Relaxed point defects in ZnBe3Te4 (I-42m)

Each is one defect in a periodic cell, named by the atoms that it adds and removes. Nearby atoms may have rearranged, and its site needn't be the most stable one. Unless it was free, the lattice is the bulk crystal's, which may come from another functional.

One interstitial H atom (Be18HTe24Zn6, charge +1), loosely relaxed in HSE06:
49
Lattice="2.8881 -8.6642 -5.7616 2.8881 8.6642 -5.7616 8.6642 -2.8881 5.7616" pbc="T T T"
H 6.358 0.541 -10.398
Be 5.802 -2.894 -8.621
Be 8.751 -0.038 -8.507
Be 5.737 2.973 -8.515
Te 4.402 -4.397 -7.255
Te 7.143 -1.365 -7.222
Te 4.413 1.369 -7.229
Be 5.814 -5.738 -5.828
Zn 2.891 -2.877 -5.73
Zn 8.673 -2.895 -5.732
Be 5.779 0.007 -5.731
Be 11.553 -0.012 -5.696
Zn 2.885 2.898 -5.732
Zn 8.668 2.89 -5.699
Be 5.765 5.783 -5.698
Te 7.123 -4.419 -4.217
Te 12.875 -4.446 -4.203
Te 4.417 -1.36 -4.236
Te 10.182 -1.371 -4.219
Te 7.138 1.366 -4.226
Te 4.413 4.407 -4.226
Te 4.579 -6.977 -4.043
Be 8.679 -5.777 -2.852
Be 2.893 0.02 -2.891
Be 8.656 0 -2.855
Be 5.78 2.885 -2.858
Be 11.539 2.864 -2.874
Be 8.64 5.767 -2.88
Be 5.769 -2.87 -2.845
Be 11.538 -2.87 -2.841
Te 9.986 -9.989 -1.52
Te 10.03 -4.253 -1.472
Te 1.565 -1.562 -1.527
Te 7.298 -1.521 -1.479
Te 4.258 1.509 -1.488
Te 10.025 1.516 -1.478
Te 7.294 4.252 -1.48
Te 7.338 -7.281 -1.427
Te 4.267 -4.218 -1.425
Zn 11.214 5.437 -0.35
Be 8.66 -2.885 0.015
Zn 5.781 -0.005 0.024
Be 8.637 2.861 0.007
Te 10.04 -7.302 1.536
Te 7.308 -4.245 1.532
Te 4.245 -1.506 1.537
Te 10.026 -1.519 1.518
Te 7.291 1.517 1.526
Be 8.68 0.007 2.877

One interstitial H atom (Be18HTe24Zn6, atomic moments summing to 0.6 μB), loosely relaxed in HSE06:
49
Lattice="2.8881 -8.6642 -5.7616 2.8881 8.6642 -5.7616 8.6642 -2.8881 5.7616" pbc="T T T"
Be 5.758 -2.909 -8.621
Be 8.728 0.009 -8.527
Be 5.787 2.955 -8.529
Te 4.404 -4.428 -7.226
Te 7.128 -1.361 -7.248
Te 4.418 1.358 -7.247
Zn 8.69 -2.857 -5.752
Be 5.836 -5.718 -5.732
Zn 2.897 -2.886 -5.723
Be 5.775 -0.001 -5.739
Be 11.592 -0.021 -5.712
Zn 2.882 2.878 -5.747
Zn 8.666 2.889 -5.723
Be 5.739 5.797 -5.714
H 3.517 -8.034 -4.914
Te 12.83 -4.499 -4.213
Te 7.197 -4.357 -4.22
Te 4.417 -1.358 -4.226
Te 10.2 -1.358 -4.228
Te 7.135 1.365 -4.231
Te 4.392 4.402 -4.233
Te 4.7 -6.855 -3.921
Be 11.543 -2.896 -2.861
Be 2.871 -0.005 -2.862
Be 8.659 -0.005 -2.861
Be 11.546 2.845 -2.891
Be 5.757 2.876 -2.859
Be 8.617 5.765 -2.894
Be 8.675 -5.774 -2.841
Be 5.782 -2.874 -2.843
Te 9.963 -10.038 -1.535
Te 10.032 -4.249 -1.462
Te 1.521 -1.587 -1.539
Te 7.301 -1.519 -1.471
Te 4.234 1.517 -1.471
Te 10.014 1.512 -1.484
Te 7.282 4.236 -1.489
Te 7.354 -7.293 -1.409
Te 4.26 -4.198 -1.411
Zn 11.293 5.513 -0.209
Be 8.655 -2.893 0.027
Zn 5.749 -0.019 0.029
Be 8.607 2.835 0.02
Te 10.061 -7.326 1.534
Te 7.295 -4.255 1.531
Te 4.206 -1.507 1.535
Te 10.023 -1.526 1.529
Te 7.262 1.487 1.536
Be 8.653 -0.022 2.905

One interstitial H atom (Be18HTe24Zn6, charge -1), relaxed in HSE06:
49
Lattice="2.8881 -8.6642 -5.7616 2.8881 8.6642 -5.7616 8.6642 -2.8881 5.7616" pbc="T T T"
Zn 5.81 -0.036 -11.426
Be 8.66 0.048 -8.596
Be 5.764 2.904 -8.609
Be 5.779 -2.878 -8.547
Te 4.429 -4.4 -7.266
Te 7.166 -1.332 -7.224
Te 4.407 1.375 -7.232
Be 5.754 -5.695 -5.756
Zn 2.954 -2.914 -5.774
Zn 8.696 -2.938 -5.773
Be 5.782 0.009 -5.731
Be 11.512 0.047 -5.682
Zn 2.882 2.918 -5.72
Zn 8.644 2.902 -5.717
Be 5.771 5.788 -5.725
Te 4.417 -7.101 -4.217
Te 7.14 -4.392 -4.217
Te 12.913 -4.439 -4.222
Te 10.165 -1.361 -4.221
Te 4.406 -1.349 -4.225
Te 7.124 1.38 -4.214
Te 4.411 4.438 -4.218
Be 8.654 -5.773 -2.874
Be 5.78 -2.872 -2.859
Be 11.568 -2.885 -2.88
Be 2.859 -0.002 -2.872
Be 8.647 -0.004 -2.852
Be 5.762 2.911 -2.813
Be 11.548 2.892 -2.835
Te 7.302 -7.271 -1.46
Te 10.072 -4.288 -1.532
Te 4.247 -4.232 -1.468
Te 1.515 -1.517 -1.47
Te 7.291 -1.522 -1.474
Te 10.008 1.529 -1.47
Te 4.165 1.569 -1.536
Te 7.292 4.237 -1.511
Te 10.018 -10.029 -1.283
Be 8.724 -2.96 -0.064
Zn 5.689 0.08 -0.074
Be 8.597 2.896 0.001
Te 10.033 -7.261 1.545
Te 7.364 -4.269 1.484
Te 10.03 -1.589 1.459
Te 4.214 -1.434 1.495
Te 7.22 1.526 1.483
H 7.141 -1.4 1.56
Be 6.326 -2.26 2.401
Be 8.007 -0.583 2.383
